Relaxed crystal structures

AcOs2B2 (Fddd), relaxed in r2SCAN:
{"group": "Fddd", "origin": 2, "cell": {"a": 6.538, "b": 9.396, "c": 10.394}, "sites": [["Ac", "8a", 0.125, 0.125, 0.125], ["Os", "16g", 0.125, 0.125, 0.4894], ["B", "16f", 0.125, 0.4492, 0.125]]}

TiOs2Si2 (I4/mmm), relaxed in r2SCAN:
{"group": "I4/mmm", "cell": {"a": 3.027, "c": 15.257}, "sites": [["Ti", "2a", 0, 0, 0], ["Os", "4e", 0, 0, 0.3701], ["Si", "4e", 0, 0, 0.2022]]}

TiOs2Ga2 (I4/mmm), relaxed in r2SCAN:
{"group": "I4/mmm", "cell": {"a": 3.158, "c": 14.281}, "sites": [["Ti", "2a", 0, 0, 0], ["Os", "4e", 0, 0, 0.3936], ["Ga", "4e", 0, 0, 0.1995]]}

Os2BeSi2 (I4/mmm), relaxed in r2SCAN:
{"group": "I4/mmm", "cell": {"a": 3.046, "c": 13.096}, "sites": [["Be", "2a", 0, 0, 0], ["Os", "4e", 0, 0, 0.3897], ["Si", "4e", 0, 0, 0.1951]]}

TiOs2Be2 (I4/mmm), relaxed in r2SCAN:
{"group": "I4/mmm", "cell": {"a": 3.005, "c": 13.358}, "sites": [["Ti", "2a", 0, 0, 0], ["Os", "4e", 0, 0, 0.3818], ["Be", "4e", 0, 0, 0.2003]]}

Re2Os2Pt (R-3m), relaxed in r2SCAN:
{"group": "R-3m", "cell": {"a": 2.757, "c": 33.051}, "sites": [["Pt", "3a", 0, 0, 0], ["Re", "6c", 0, 0, 0.2641], ["Os", "6c", 0, 0, 0.1328]]}

Re2RuOs2 (P63/mmc), relaxed in r2SCAN:
{"group": "P6_3/mmc", "cell": {"a": 2.744, "c": 21.735}, "sites": [["Ru", "2c", "1/3", "2/3", 0.25], ["Re", "4f", "1/3", "2/3", 0.6495], ["Os", "4f", "1/3", "2/3", 0.051]]}

WRe2Os2 (R-3m), relaxed in r2SCAN:
{"group": "R-3m", "cell": {"a": 2.76, "c": 33.332}, "sites": [["W", "3a", 0, 0, 0], ["Os", "6c", 0, 0, 0.265], ["Re", "6c", 0, 0, 0.1329]]}

Re2Os2Ir (R-3m), relaxed in r2SCAN:
{"group": "R-3m", "cell": {"a": 2.747, "c": 32.833}, "sites": [["Ir", "3a", 0, 0, 0], ["Re", "6c", 0, 0, 0.2652], ["Os", "6c", 0, 0, 0.1324]]}

Os2Ir2Pt (R-3m), relaxed in PBEsol:
{"group": "R-3m", "cell": {"a": 2.72, "c": 33.227}, "sites": [["Pt", "3a", 0, 0, 0], ["Os", "6c", 0, 0, 0.4015], ["Ir", "6c", 0, 0, 0.1323]]}

Re2Os2Ir (Cmcm), relaxed in r2SCAN:
{"group": "Cmcm", "cell": {"a": 13.738, "b": 4.779, "c": 4.34}, "sites": [["Ir", "4c", 0, 0.3306, 0.25], ["Os", "8g", 0.2001, 0.3326, 0.25], ["Re", "8g", 0.3984, 0.3354, 0.25]]}

Re2Os2Pt (Cmcm), relaxed in r2SCAN:
{"group": "Cmcm", "cell": {"a": 13.737, "b": 4.796, "c": 4.372}, "sites": [["Pt", "4c", 0, 0.3313, 0.25], ["Os", "8g", 0.2002, 0.3351, 0.25], ["Re", "8g", 0.396, 0.3394, 0.25]]}

W2Os2Pt (Cmcm), relaxed in PBEsol:
{"group": "Cmcm", "cell": {"a": 13.892, "b": 4.835, "c": 4.39}, "sites": [["Pt", "4c", 0, 0.3293, 0.25], ["Os", "8g", 0.2012, 0.3311, 0.25], ["W", "8g", 0.3943, 0.3307, 0.25]]}

W2Os2Ir (Cmcm), relaxed in r2SCAN:
{"group": "Cmcm", "cell": {"a": 13.991, "b": 4.795, "c": 4.402}, "sites": [["Ir", "4c", 0, 0.3247, 0.25], ["Os", "8g", 0.2008, 0.3298, 0.25], ["W", "8g", 0.396, 0.3254, 0.25]]}

W2Os2Pt (Cmcm), relaxed in r2SCAN:
{"group": "Cmcm", "cell": {"a": 13.953, "b": 4.858, "c": 4.402}, "sites": [["Pt", "4c", 0, 0.3291, 0.25], ["Os", "8g", 0.2011, 0.3312, 0.25], ["W", "8g", 0.3936, 0.3308, 0.25]]}

Re2RuOs2 (Ama2), relaxed in PBEsol:
{"group": "Ama2", "cell": {"a": 4.323, "b": 4.735, "c": 13.693}, "sites": [["Ru", "4b", 0.25, 0.3335, 0], ["Os", "4b", 0.25, 0.3284, 0.2003], ["Os", "4b", 0.25, 0.3339, 0.402], ["Re", "4b", 0.25, 0.3323, 0.6003], ["Re", "4b", 0.25, 0.3315, 0.8017]]}

Re2RuOs2 (Ama2), relaxed in r2SCAN:
{"group": "Ama2", "cell": {"a": 4.333, "b": 4.751, "c": 13.747}, "sites": [["Ru", "4b", 0.25, 0.3334, 0], ["Os", "4b", 0.25, 0.3279, 0.2003], ["Os", "4b", 0.25, 0.334, 0.402], ["Re", "4b", 0.25, 0.3324, 0.6003], ["Re", "4b", 0.25, 0.3315, 0.8019]]}
